Relaxed structures: Pca21 Bi2MoO6(120) on C2/c Ta2O5(100)

1 cell of Bi2MoO6(120) on 4 of Ta2O5(100), with [001] along [001]; the film is strained by +0.7% and −1.0% in the plane and +0.4% along its normal. The learned potential PET-MAD placed the film on the substrate, for up to three pairs of terminations. DFT then relaxed up to 6 Å on each side of the interface, with the rest of the substrate held and the rest of the film rigid, and the same atoms of each slab alone.

The interface (32 Bi, 16 Mo, 216 O and 48 Ta atoms), relaxed in r2SCAN+rVV10:
312
Lattice="0 5.5109 0 -19.3512 0 0 0 0 51.2" pbc="T T F"
O -14.662 2.388 6.545
O -9.824 2.388 6.545
O -4.986 2.388 6.545
O -0.148 2.388 6.545
O -19.214 5.141 6.547
O -14.376 5.141 6.547
O -9.538 5.141 6.547
O -4.7 5.141 6.547
Ta -15.597 0.892 7.352
Ta -10.759 0.892 7.352
Ta -5.921 0.892 7.352
Ta -1.083 0.892 7.352
O -17.082 2.119 7.359
O -12.244 2.119 7.359
O -7.406 2.119 7.359
O -2.568 2.119 7.359
Ta -18.277 3.646 7.354
Ta -13.44 3.646 7.354
Ta -8.602 3.646 7.354
Ta -3.764 3.646 7.354
O -16.796 4.876 7.359
O -11.958 4.876 7.359
O -7.12 4.876 7.359
O -2.282 4.876 7.359
O -15.009 0.986 9.147
O -10.171 0.986 9.147
O -5.333 0.986 9.147
O -0.495 0.986 9.147
O -18.859 3.737 9.15
O -14.022 3.737 9.15
O -9.184 3.737 9.15
O -4.346 3.737 9.15
O -17.212 0.108 10.487
O -12.374 0.108 10.487
O -7.536 0.108 10.487
O -2.699 0.108 10.487
O -16.652 2.864 10.487
O -11.815 2.864 10.487
O -6.977 2.864 10.487
O -2.139 2.864 10.487
Ta -15.707 1.339 10.881
Ta -10.869 1.339 10.881
Ta -6.031 1.339 10.881
Ta -1.194 1.339 10.881
Ta -18.156 4.095 10.882
Ta -13.318 4.095 10.882
Ta -8.48 4.095 10.882
Ta -3.643 4.095 10.882
O -19.003 2.291 11.696
O -14.166 2.291 11.696
O -9.328 2.291 11.696
O -4.49 2.291 11.696
O -14.861 5.046 11.696
O -10.023 5.046 11.696
O -5.186 5.046 11.696
O -0.348 5.046 11.696
O -16.585 1.221 12.8
O -11.747 1.221 12.8
O -6.909 1.221 12.8
O -2.071 1.221 12.8
O -17.28 3.976 12.8
O -12.442 3.976 12.8
O -7.604 3.976 12.8
O -2.767 3.976 12.8
Ta -18.12 2.188 13.617
Ta -13.282 2.188 13.617
Ta -8.444 2.188 13.617
Ta -3.607 2.188 13.617
Ta -15.745 4.943 13.617
Ta -10.907 4.943 13.617
Ta -6.069 4.943 13.617
Ta -1.231 4.943 13.617
O -19.078 0.659 14.002
O -14.24 0.659 14.002
O -9.402 0.659 14.002
O -4.565 0.659 14.002
O -14.787 3.414 14.002
O -9.949 3.414 14.002
O -5.111 3.414 14.002
O -0.273 3.414 14.002
O -17.392 2.548 15.348
O -12.554 2.548 15.348
O -7.717 2.548 15.348
O -2.879 2.548 15.348
O -16.473 5.304 15.348
O -11.635 5.304 15.348
O -6.797 5.304 15.348
O -1.959 5.304 15.348
O -14.787 1.682 16.693
O -9.949 1.682 16.693
O -5.111 1.682 16.693
O -0.273 1.682 16.693
O -19.078 4.437 16.693
O -14.24 4.437 16.693
O -9.402 4.437 16.693
O -4.565 4.437 16.693
Ta -15.745 0.153 17.078
Ta -10.907 0.153 17.078
Ta -6.069 0.153 17.078
Ta -1.231 0.153 17.078
Ta -18.12 2.908 17.078
Ta -13.282 2.908 17.078
Ta -8.444 2.908 17.078
Ta -3.607 2.908 17.078
O -17.28 1.12 17.895
O -12.442 1.12 17.895
O -7.604 1.12 17.895
O -2.767 1.12 17.895
O -16.585 3.876 17.895
O -11.747 3.876 17.895
O -6.909 3.876 17.895
O -2.071 3.876 17.895
O -10.017 0.044 19.02
O -14.859 0.066 19.015
O -5.194 0.052 18.986
O -0.343 0.059 18.994
O -18.992 2.812 18.991
O -14.164 2.798 19.017
O -9.324 2.811 19.021
O -4.491 2.804 18.991
Ta -18.157 1.012 19.786
Ta -8.479 1.009 19.8
Ta -3.65 1.012 19.832
Ta -15.705 3.77 19.778
Ta -6.032 3.758 19.766
Ta -1.188 3.773 19.832
Ta -13.332 1.031 19.9
Ta -10.858 3.783 19.875
O -16.641 2.246 20.208
O -11.824 2.245 20.21
O -6.973 2.239 20.196
O -2.142 2.236 20.205
O -17.21 5.003 20.202
O -12.359 5.007 20.213
O -7.531 4.996 20.209
O -2.709 4.984 20.187
O -4.428 1.339 21.525
O -18.855 1.448 21.519
O -14.954 4.13 21.508
O -5.291 4.139 21.49
O -0.451 4.201 21.509
O -9.148 1.312 21.573
O -10.21 4.036 21.641
O -13.95 1.313 21.678
O -2.686 3.203 22.847
O -2.065 0.522 22.889
O -16.921 0.119 23.066
O -7.423 3.038 23.062
O -11.844 2.468 23.236
Ta -5.913 4.193 23.237
O -12.242 5.261 23.189
Ta -8.496 1.406 23.325
Ta -18.247 1.537 23.276
Ta -3.611 1.561 23.276
Ta -15.599 4.254 23.253
Ta -1.239 4.291 23.298
O -16.938 2.885 23.435
O -7.003 0.291 23.493
Ta -13.373 1.41 23.543
Ta -10.849 4.125 23.473
O -0.143 2.858 23.942
O -4.446 5.345 23.975
O -9.602 5.488 24.037
O -5.062 2.739 24.096
O -14.444 2.863 24.068
O -14.645 0.021 24.302
O -19.166 0.14 24.329
O -9.514 2.651 24.469
O -2.076 4.454 25.123
O -3.115 1.51 25.225
O -12.601 1.244 25.574
O -11.534 4.123 25.583
Mo -3.439 5.379 25.925
O -5.09 5.063 26.49
Bi -19.194 5.438 26.472
Mo -11.931 0.004 26.641
Bi -9.358 2.75 26.616
O -7.592 4.019 26.624
O -17.398 1.111 26.686
O -7.716 1.378 26.674
O -17.364 3.961 26.721
O -0.679 2.053 26.779
Bi -5.882 2.7 26.987
Bi -15.7 5.293 27.02
O -3.21 3.428 27.086
O -2.672 0.493 27.44
O -10.447 0.633 27.368
O -13.137 5.195 27.883
Mo -1.987 2.519 27.959
Bi -7.749 5.446 28.345
Bi -17.593 2.659 28.401
O -1.071 3.86 28.712
O -10.985 3.639 28.838
O -15.729 1.069 28.903
O -5.991 1.131 28.867
O -15.683 3.8 28.856
O -6.095 3.825 28.885
O -0.733 1.149 29.207
O -3.154 2.058 29.345
O -8.733 2.191 29.289
O -18.118 4.829 29.446
Bi -13.998 2.463 29.506
Bi -4.182 5.415 29.521
Mo -10.265 2.667 30.088
Mo -0.441 5.264 30.221
O -11.717 1.626 30.44
Bi -6.397 2.68 30.702
Bi -16.202 5.368 30.692
O -2.127 4.881 30.845
O -7.463 4.773 31.103
O -14.233 1 31.164
O -16.979 1.975 31.19
O -4.507 1.057 31.347
O -0.044 3.333 31.268
O -14.192 3.738 31.335
O -4.618 3.794 31.274
O -9.996 3.822 31.399
Bi -2.791 2.593 31.63
Bi -12.458 5.283 31.642
O -19.139 0.555 31.651
O -9.453 1.096 31.723
Mo -18.302 2.509 32.387
Mo -8.575 5.269 32.479
O -17.484 3.87 33.144
Bi -14.418 2.556 33.214
O -7.72 3.343 33.225
Bi -4.731 5.363 33.233
O -12.698 0.978 33.516
O -3.021 3.8 33.521
O -7.472 0.573 33.593
O -2.953 1.055 33.596
O -12.63 3.741 33.591
O -17.111 1.115 33.682
O -0.157 2.106 33.735
O -9.872 4.775 33.709
O -5.427 2.098 34.046
O -15.123 4.761 33.963
Bi -10.819 2.531 34.08
Bi -1.129 5.35 34.097
Mo -7.112 2.512 34.675
Mo -16.72 5.272 34.745
Bi -3.354 2.604 35.328
Bi -13.025 5.306 35.332
O -8.73 1.979 35.413
O -18.408 4.854 35.372
O -13.964 1.98 35.728
O -4.35 4.829 35.682
O -11.214 0.987 35.824
O -16.355 3.327 35.801
O -6.779 3.843 35.779
O -1.54 3.815 35.818
O -1.469 1.057 35.901
O -11.154 3.738 35.888
O -16.101 0.555 36.205
Bi -19.105 2.593 36.183
Bi -9.42 5.283 36.195
O -6.415 1.096 36.276
Mo -15.265 2.509 36.941
Mo -5.537 5.269 37.032
O -14.446 3.87 37.698
Bi -11.38 2.556 37.768
O -4.682 3.343 37.779
Bi -1.694 5.363 37.786
O -4.434 0.573 38.147
O -9.66 0.978 38.069
O -19.266 1.055 38.15
O -9.592 3.741 38.145
O -19.334 3.8 38.075
O -14.073 1.115 38.236
O -16.47 2.106 38.289
O -6.834 4.775 38.263
Bi -7.69 2.595 38.641
O -2.417 2.024 38.695
Bi -17.532 5.315 38.719
O -12.144 4.679 38.814
Mo -4.072 2.54 39.231
Mo -13.787 5.3 39.35
O -15.457 4.826 39.82
O -5.732 2.038 39.89
Bi -0.255 2.557 39.934
Bi -9.889 5.279 39.897
O -1.413 5.151 40.128
O -3.725 3.932 40.239
O -10.993 1.915 40.363
O -17.884 3.821 40.447
O -8.104 0.999 40.517
O -8.052 3.734 40.488
O -17.866 1.063 40.563
Bi -16.017 2.675 40.827
Bi -6.146 5.283 40.848
O -13.457 0.716 40.888
O -13.508 3.556 40.923
O -3.586 1.252 41.175
Mo -12.028 2.741 41.612
Mo -2.4 5.308 41.633
O -1.265 3.561 42.114
O -11.033 4.075 42.129
Bi -7.93 2.404 42.242
Bi -17.837 0.043 42.538
O -6.172 3.615 42.464
O -15.938 4.061 42.487
O -1.347 0.732 42.611
O -6.316 1.021 42.59
O -15.906 1.173 42.656
O -3.621 4.484 42.746
Bi -14.313 5.36 42.793
Bi -4.434 2.435 42.987
O -12.415 1.865 43.061
O -18.513 1.952 43.485
Mo -0.669 2.942 43.753
O -0.074 4.363 44.519
O -2.04 2.37 44.646

The strained slab of Pca21 Bi2MoO6(120) alone (32 Bi, 16 Mo and 96 O atoms), relaxed in r2SCAN+rVV10:
144
Lattice="0 5.5109 0 -19.3512 0 0 0 0 33.6" pbc="T T F"
O -2.551 5.14 6.757
O -4.507 1.612 6.984
Mo -3.864 0.188 7.72
O -5.335 4.688 8.039
O -11.87 4.328 8.456
Bi -0.027 5.144 8.516
Bi -9.478 2.491 8.623
O -0.887 1.704 8.761
O -7.818 1.238 8.89
O -3.093 3.508 8.853
O -17.544 3.77 8.914
O -7.883 3.846 8.888
Bi -5.959 2.747 8.993
O -17.696 0.842 9.073
Bi -15.913 5.17 9.233
O -3.234 0.805 9.352
O -13.036 1.14 9.38
Mo -2.087 2.548 9.85
Mo -11.908 5.392 9.807
O -10.303 0.763 10.022
O -0.888 4.02 10.317
O -10.33 3.481 10.524
Bi -7.812 5.39 10.581
Bi -17.688 2.538 10.678
O -15.736 3.764 10.933
O -15.787 0.995 10.996
O -5.953 1.075 11.031
O -5.955 3.839 10.962
O -0.764 1.201 11.281
O -3.098 2.389 11.344
O -12.695 4.64 11.265
O -8.438 2.036 11.642
Bi -13.961 2.512 11.559
O -18.098 4.817 11.579
Bi -4.223 5.335 11.551
Mo -10.079 2.573 12.08
Mo -0.401 5.296 12.255
O -11.643 1.716 12.376
Bi -6.291 2.58 12.774
O -2.05 4.757 12.797
Bi -16.123 5.375 12.852
O -7.458 4.783 13.196
O -14.21 1.013 13.291
O -16.948 1.973 13.28
O -0.012 3.29 13.29
O -9.994 3.844 13.281
O -4.503 1.058 13.418
O -14.188 3.739 13.406
O -4.559 3.834 13.35
O -19.135 0.556 13.723
Bi -2.787 2.594 13.701
Bi -12.454 5.285 13.713
O -9.448 1.097 13.794
Mo -18.298 2.51 14.459
Mo -8.571 5.271 14.55
O -17.48 3.871 15.216
Bi -14.414 2.558 15.286
O -7.716 3.344 15.297
Bi -4.727 5.364 15.304
O -12.694 0.98 15.587
O -3.017 3.802 15.592
O -7.468 0.575 15.665
O -2.949 1.056 15.667
O -12.625 3.742 15.663
O -17.107 1.116 15.754
O -0.152 2.107 15.806
O -9.868 4.777 15.781
O -15.119 4.763 16.035
O -5.423 2.099 16.117
Bi -10.815 2.532 16.151
Bi -1.125 5.351 16.169
Mo -7.108 2.514 16.747
Mo -16.715 5.273 16.817
Bi -3.35 2.606 17.4
O -18.404 4.856 17.444
Bi -13.021 5.308 17.404
O -8.726 1.981 17.484
O -13.96 1.982 17.8
O -4.345 4.83 17.753
O -11.21 0.988 17.896
O -16.351 3.329 17.873
O -6.775 3.844 17.851
O -1.536 3.816 17.889
O -1.465 1.058 17.972
O -11.15 3.739 17.96
O -16.097 0.556 18.277
O -6.41 1.097 18.348
Bi -19.1 2.594 18.255
Bi -9.416 5.285 18.267
Mo -15.26 2.51 19.012
Mo -5.533 5.271 19.104
Bi -11.376 2.558 19.839
O -14.442 3.871 19.77
O -4.678 3.344 19.851
Bi -1.689 5.364 19.858
O -9.656 0.98 20.141
O -19.33 3.802 20.146
O -4.43 0.575 20.218
O -19.262 1.056 20.221
O -9.588 3.742 20.216
O -14.069 1.116 20.308
O -6.83 4.777 20.334
O -16.466 2.107 20.36
Bi -7.685 2.596 20.712
O -2.413 2.025 20.766
Bi -17.528 5.316 20.791
O -12.14 4.68 20.886
Mo -4.068 2.541 21.303
Mo -13.783 5.301 21.421
O -15.453 4.827 21.891
O -5.728 2.04 21.962
Bi -0.251 2.559 22.005
Bi -9.885 5.281 21.968
O -1.409 5.152 22.199
O -3.721 3.934 22.311
O -10.989 1.917 22.434
O -17.88 3.823 22.518
O -8.1 1 22.588
O -17.862 1.064 22.634
O -8.047 3.735 22.559
Bi -16.012 2.677 22.898
Bi -6.141 5.285 22.919
O -13.452 0.717 22.959
O -13.504 3.557 22.994
O -3.582 1.253 23.247
Mo -12.024 2.743 23.684
Mo -2.396 5.309 23.705
O -1.261 3.563 24.185
O -11.028 4.076 24.201
Bi -7.926 2.405 24.314
O -6.168 3.616 24.536
Bi -17.833 0.045 24.609
O -15.934 4.063 24.558
O -1.343 0.734 24.682
O -6.312 1.022 24.662
O -15.902 1.174 24.728
O -3.617 4.486 24.817
Bi -14.309 5.361 24.864
O -12.411 1.867 25.132
Bi -4.43 2.437 25.059
O -18.509 1.953 25.557
Mo -0.665 2.943 25.824
O -0.07 4.364 26.59
O -2.035 2.372 26.718

The interface (32 Bi, 16 Mo, 216 O and 48 Ta atoms), relaxed in r2SCAN+rVV10:
312
Lattice="0 5.5109 0 -19.3512 0 0 0 0 51.84" pbc="T T F"
O -14.662 2.388 6.712
O -9.824 2.388 6.712
O -4.986 2.388 6.712
O -0.148 2.388 6.712
O -19.214 5.141 6.714
O -14.376 5.141 6.714
O -9.538 5.141 6.714
O -4.7 5.141 6.714
Ta -15.597 0.892 7.52
Ta -10.759 0.892 7.52
Ta -5.921 0.892 7.52
Ta -1.083 0.892 7.52
O -17.082 2.119 7.527
O -12.244 2.119 7.527
O -7.406 2.119 7.527
O -2.568 2.119 7.527
Ta -18.277 3.646 7.521
Ta -13.44 3.646 7.521
Ta -8.602 3.646 7.521
Ta -3.764 3.646 7.521
O -16.796 4.876 7.526
O -11.958 4.876 7.526
O -7.12 4.876 7.526
O -2.282 4.876 7.526
O -15.009 0.986 9.314
O -10.171 0.986 9.314
O -5.333 0.986 9.314
O -0.495 0.986 9.314
O -18.859 3.737 9.317
O -14.022 3.737 9.317
O -9.184 3.737 9.317
O -4.346 3.737 9.317
O -17.212 0.108 10.654
O -12.374 0.108 10.654
O -7.536 0.108 10.654
O -2.699 0.108 10.654
O -16.652 2.864 10.654
O -11.815 2.864 10.654
O -6.977 2.864 10.654
O -2.139 2.864 10.654
Ta -15.707 1.339 11.048
Ta -10.869 1.339 11.048
Ta -6.031 1.339 11.048
Ta -1.194 1.339 11.048
Ta -18.156 4.095 11.049
Ta -13.318 4.095 11.049
Ta -8.48 4.095 11.049
Ta -3.643 4.095 11.049
O -19.003 2.291 11.863
O -14.166 2.291 11.863
O -9.328 2.291 11.863
O -4.49 2.291 11.863
O -14.861 5.046 11.863
O -10.023 5.046 11.863
O -5.186 5.046 11.863
O -0.348 5.046 11.863
O -16.585 1.221 12.967
O -11.747 1.221 12.967
O -6.909 1.221 12.967
O -2.071 1.221 12.967
O -17.28 3.976 12.967
O -12.442 3.976 12.967
O -7.604 3.976 12.967
O -2.767 3.976 12.967
Ta -18.12 2.188 13.784
Ta -13.282 2.188 13.784
Ta -8.444 2.188 13.784
Ta -3.607 2.188 13.784
Ta -15.745 4.943 13.784
Ta -10.907 4.943 13.784
Ta -6.069 4.943 13.784
Ta -1.231 4.943 13.784
O -19.078 0.659 14.169
O -14.24 0.659 14.169
O -9.402 0.659 14.169
O -4.565 0.659 14.169
O -14.787 3.414 14.169
O -9.949 3.414 14.169
O -5.111 3.414 14.169
O -0.273 3.414 14.169
O -17.392 2.548 15.515
O -12.554 2.548 15.515
O -7.717 2.548 15.515
O -2.879 2.548 15.515
O -16.473 5.304 15.515
O -11.635 5.304 15.515
O -6.797 5.304 15.515
O -1.959 5.304 15.515
O -14.787 1.682 16.86
O -9.949 1.682 16.86
O -5.111 1.682 16.86
O -0.273 1.682 16.86
O -19.078 4.437 16.86
O -14.24 4.437 16.86
O -9.402 4.437 16.86
O -4.565 4.437 16.86
Ta -15.745 0.153 17.245
Ta -10.907 0.153 17.245
Ta -6.069 0.153 17.245
Ta -1.231 0.153 17.245
Ta -18.12 2.908 17.245
Ta -13.282 2.908 17.245
Ta -8.444 2.908 17.245
Ta -3.607 2.908 17.245
O -17.28 1.12 18.062
O -12.442 1.12 18.062
O -7.604 1.12 18.062
O -2.767 1.12 18.062
O -16.585 3.876 18.062
O -11.747 3.876 18.062
O -6.909 3.876 18.062
O -2.071 3.876 18.062
O -0.358 0.052 19.135
O -19.009 2.782 19.138
O -5.175 0.03 19.201
O -14.844 0.055 19.17
O -10.009 0.066 19.183
O -14.152 2.805 19.17
O -9.329 2.804 19.186
O -4.471 2.821 19.211
Ta -3.635 1.004 19.943
Ta -1.203 3.738 19.884
Ta -18.167 1.005 20.007
Ta -13.32 1.017 19.966
Ta -8.449 1.036 20
Ta -15.698 3.771 20.011
Ta -10.864 3.777 19.956
Ta -5.972 3.806 20.179
O -16.666 2.242 20.368
O -2.122 2.221 20.371
O -11.809 2.257 20.38
O -6.982 2.259 20.398
O -17.189 4.997 20.351
O -12.355 5.014 20.379
O -7.516 5.014 20.388
O -2.679 4.996 20.407
O -0.27 4.136 21.5
O -18.912 1.292 21.707
O -13.999 1.367 21.732
O -4.427 1.353 21.668
O -14.956 4.145 21.706
O -10.134 4.134 21.71
O -9.129 1.362 21.8
O -5.473 4.071 21.944
O -2.538 3.128 23.001
O -17.161 3.156 23.006
O -16.584 0.467 23.097
Ta -0.992 4.267 23.187
Ta -3.664 1.589 23.343
O -2.12 0.423 23.384
O -12.002 0.174 23.481
Ta -13.435 1.519 23.498
Ta -18.116 1.586 23.479
O -12.198 2.941 23.455
Ta -10.76 4.226 23.462
Ta -15.729 4.287 23.494
O -7.073 0.235 23.559
Ta -8.6 1.438 23.596
O -7.275 2.871 23.695
Ta -6.024 4.227 23.996
O -0.255 2.76 24.086
O -18.995 5.296 24.098
O -14.69 2.782 24.197
O -9.796 2.756 24.323
O -4.496 0.106 24.38
O -9.563 5.461 24.371
O -14.357 0.032 24.513
O -4.595 2.866 24.453
O -16.7 4.361 25.291
O -17.79 1.369 25.418
Bi -2.879 4.577 25.626
O -6.424 4.383 25.955
Mo -18.121 5.189 26.08
O -0.47 4.793 26.504
Bi -14.395 5.204 26.674
O -7.87 1.111 26.829
O -12.605 0.844 26.923
O -15.341 1.758 27.046
O -12.6 3.703 26.96
O -2.99 0.594 27.05
O -17.868 3.244 27.251
O -3.136 3.368 27.316
Bi -10.896 4.98 27.332
Bi -1.356 2.12 27.522
Mo -7.047 5.257 27.481
O -17.49 0.315 27.627
Mo -16.689 2.312 28.163
O -5.789 0.396 28.548
O -8.347 4.507 28.456
Bi -12.855 2.375 28.622
O -6.011 3.193 28.846
O -15.745 3.646 28.892
Bi -3.262 5.002 28.99
O -10.998 0.742 29.134
O -10.961 3.488 29.073
O -1.366 0.726 29.252
O -1.347 3.45 29.267
O -15.458 0.895 29.482
O -17.842 1.906 29.552
O -13.436 4.578 29.636
O -3.771 1.784 29.734
Bi -9.198 2.197 29.734
Bi -18.837 4.987 29.818
Mo -5.46 2.281 30.192
Mo -15.084 4.992 30.431
O -7.031 1.51 30.812
Bi -11.455 5.088 30.941
Bi -1.69 2.287 31.074
O -16.765 4.55 31.087
O -9.509 0.669 31.412
O -12.238 1.662 31.427
O -5.16 3.542 31.422
O -2.642 4.485 31.386
O -14.648 3.017 31.485
O -19.128 0.74 31.577
O -9.462 3.421 31.565
O -19.225 3.497 31.553
O -14.409 0.239 31.881
Bi -17.412 2.276 31.86
Bi -7.728 4.967 31.872
O -4.723 0.779 31.953
Mo -13.572 2.192 32.617
Mo -3.845 4.953 32.709
Bi -9.688 2.24 33.444
O -12.754 3.553 33.374
O -2.99 3.026 33.455
Bi -0.001 5.046 33.463
O -7.968 0.662 33.746
O -2.742 0.257 33.823
O -17.574 0.738 33.826
O -7.9 3.424 33.821
O -17.642 3.484 33.751
O -12.381 0.798 33.912
O -5.142 4.458 33.939
O -14.778 1.789 33.965
O -10.393 4.445 34.193
O -0.697 1.781 34.276
Bi -6.089 2.215 34.309
Bi -15.75 5.033 34.327
Mo -2.382 2.196 34.905
Mo -11.989 4.955 34.975
O -4 1.663 35.643
Bi -17.976 2.288 35.558
O -13.678 4.537 35.602
Bi -8.295 4.99 35.562
O -18.971 4.513 35.912
O -9.234 1.664 35.959
O -11.625 3.011 36.031
O -16.161 3.498 36.048
O -2.049 3.526 36.009
O -16.09 0.74 36.131
O -6.484 0.67 36.054
O -6.424 3.421 36.118
O -11.371 0.239 36.435
Bi -14.374 2.276 36.413
Bi -4.69 4.967 36.425
O -1.685 0.779 36.506
Mo -10.535 2.192 37.171
Mo -0.807 4.953 37.262
O -9.716 3.553 37.928
Bi -6.65 2.24 37.998
O -19.303 3.026 38.009
Bi -16.315 5.046 38.016
O -4.93 0.662 38.299
O -14.604 3.484 38.305
O -19.055 0.257 38.377
O -14.536 0.738 38.38
O -4.862 3.424 38.375
O -9.343 0.798 38.466
O -11.74 1.789 38.519
O -2.104 4.458 38.493
Bi -3.043 2.27 38.862
Bi -12.675 5.05 38.852
O -17.016 1.682 38.958
O -7.348 4.435 39.008
Mo -18.694 2.237 39.463
Mo -8.993 5.024 39.665
Bi -14.873 2.228 40.085
O -10.744 4.55 40.132
O -0.945 1.717 40.161
Bi -5.282 5.005 40.153
O -18.303 3.625 40.458
O -15.96 4.822 40.51
O -6.151 1.63 40.594
O -13.103 3.548 40.571
O -13.078 0.788 40.664
O -3.296 3.413 40.734
O -3.36 0.684 40.757
Bi -11.234 2.358 40.904
O -8.777 3.179 40.916
O -8.529 0.471 41.01
Bi -1.486 4.944 41.024
O -18.169 0.924 41.482
Mo -7.319 2.475 41.765
Mo -17.006 5.042 41.965
O -6.335 3.864 42.189
Bi -3.247 2.084 42.452
Bi -13.259 4.965 42.468
O -15.648 3.243 42.566
O -1.46 3.308 42.724
O -1.591 0.702 42.812
O -11.824 3.272 42.878
O -15.998 0.464 43.025
O -11.435 0.528 42.968
O -18.144 4.078 42.994
Bi -19.182 2.058 43.247
O -7.655 1.717 43.252
O -13.787 1.318 44.217
Mo -15.247 2.548 44.193
Bi -11.763 1.905 44.427
O -14.386 3.844 44.942
O -16.662 2.232 45.105

The strained slab of Pca21 Bi2MoO6(120) alone (32 Bi, 16 Mo and 96 O atoms), relaxed in r2SCAN+rVV10:
144
Lattice="0 5.5109 0 -19.3512 0 0 0 0 33.6" pbc="T T F"
O -16.954 4.972 6.574
O -19.209 0.985 7.098
Bi -2.321 4.635 7.364
Mo -18.2 5.212 7.704
O -0.341 4.008 7.79
O -6.68 4.426 8.58
O -17.407 3.171 8.686
O -2.782 3.204 8.732
O -2.457 0.45 8.931
O -12.548 0.652 8.973
O -12.595 3.51 9.004
Bi -14.325 4.955 9.027
O -17.56 0.4 9.256
O -15.095 1.56 9.365
Bi -1.013 2.141 9.363
Bi -10.887 4.795 9.378
O -8.024 1.08 9.602
Mo -16.694 2.296 10.01
Mo -7.058 5.196 10.049
Bi -12.799 2.098 10.662
O -15.892 3.711 10.807
O -5.621 0.366 10.944
O -5.887 3.181 10.87
Bi -3.125 5.064 10.897
O -11.009 0.625 11.102
O -10.997 3.421 11.097
O -18.052 2.13 11.212
O -1.316 3.5 11.152
O -8.272 4.363 11.183
O -13.74 4.876 11.19
O -1.288 0.72 11.284
O -15.871 0.939 11.696
O -3.646 1.739 11.678
Bi -9.083 2.216 11.665
Bi -18.873 4.921 11.767
Mo -5.392 2.196 12.183
Mo -15.208 5.011 12.412
O -7.055 1.613 12.843
Bi -1.702 2.258 12.96
Bi -11.309 5.013 12.965
O -16.775 4.427 13.155
O -14.547 3.03 13.34
O -2.652 4.525 13.266
O -12.217 1.608 13.406
O -5.029 3.445 13.41
O -9.528 0.607 13.457
O -19.12 0.718 13.511
O -9.454 3.399 13.498
O -19.216 3.487 13.463
O -14.401 0.217 13.815
Bi -17.404 2.254 13.793
Bi -7.72 4.945 13.805
O -4.715 0.757 13.887
Mo -13.564 2.17 14.551
Mo -3.837 4.931 14.643
O -12.746 3.531 15.308
Bi -9.68 2.217 15.378
O -2.982 3.004 15.389
Bi -19.345 5.024 15.397
O -7.96 0.639 15.68
O -17.634 3.462 15.685
O -2.734 0.235 15.757
O -17.566 0.716 15.76
O -12.373 0.776 15.846
O -7.892 3.402 15.755
O -14.77 1.767 15.899
O -5.134 4.436 15.873
O -10.385 4.423 16.127
O -0.689 1.759 16.209
Bi -6.081 2.192 16.243
Bi -15.742 5.011 16.261
Mo -2.374 2.173 16.839
Mo -11.982 4.933 16.909
Bi -17.968 2.266 17.492
O -13.67 4.515 17.536
Bi -8.287 4.968 17.496
O -3.992 1.641 17.576
O -18.963 4.49 17.846
O -9.226 1.642 17.892
O -2.041 3.504 17.943
O -6.476 0.648 17.988
O -11.617 2.988 17.965
O -16.153 3.476 17.982
O -16.082 0.718 18.064
O -6.416 3.399 18.052
Bi -14.366 2.254 18.347
O -11.363 0.217 18.369
O -1.677 0.757 18.44
Bi -4.682 4.945 18.359
Mo -10.527 2.17 19.105
Mo -0.799 4.931 19.196
Bi -6.642 2.217 19.932
O -19.295 3.004 19.943
O -9.708 3.531 19.862
Bi -16.307 5.024 19.95
O -4.922 0.639 20.233
O -14.597 3.462 20.238
O -19.047 0.235 20.311
O -14.528 0.716 20.313
O -4.854 3.402 20.309
O -9.335 0.776 20.4
O -2.096 4.436 20.427
O -11.732 1.767 20.453
Bi -3.035 2.248 20.796
Bi -12.666 5.028 20.785
O -17.008 1.66 20.892
O -7.34 4.412 20.942
Mo -18.686 2.215 21.397
Mo -8.985 5.002 21.599
Bi -14.866 2.206 22.019
O -0.937 1.695 22.095
O -10.736 4.528 22.066
Bi -5.274 4.983 22.087
O -18.295 3.603 22.392
O -15.952 4.8 22.443
O -6.143 1.608 22.528
O -13.095 3.526 22.505
O -13.069 0.766 22.598
O -3.352 0.662 22.691
O -3.288 3.391 22.668
Bi -11.226 2.336 22.838
O -8.769 3.157 22.849
O -8.521 0.449 22.943
Bi -1.478 4.922 22.958
O -18.16 0.902 23.416
Mo -7.311 2.453 23.699
Mo -16.998 5.019 23.899
O -6.327 3.842 24.123
Bi -3.239 2.062 24.386
Bi -13.251 4.943 24.401
O -15.64 3.22 24.5
O -1.583 0.68 24.745
O -1.452 3.286 24.658
O -11.816 3.25 24.812
O -11.427 0.506 24.901
O -18.136 4.056 24.928
O -15.99 0.442 24.959
O -7.647 1.694 25.186
Bi -19.174 2.036 25.181
Mo -15.239 2.526 26.127
O -13.779 1.296 26.151
Bi -11.755 1.883 26.361
O -14.378 3.822 26.876
O -16.654 2.21 27.039
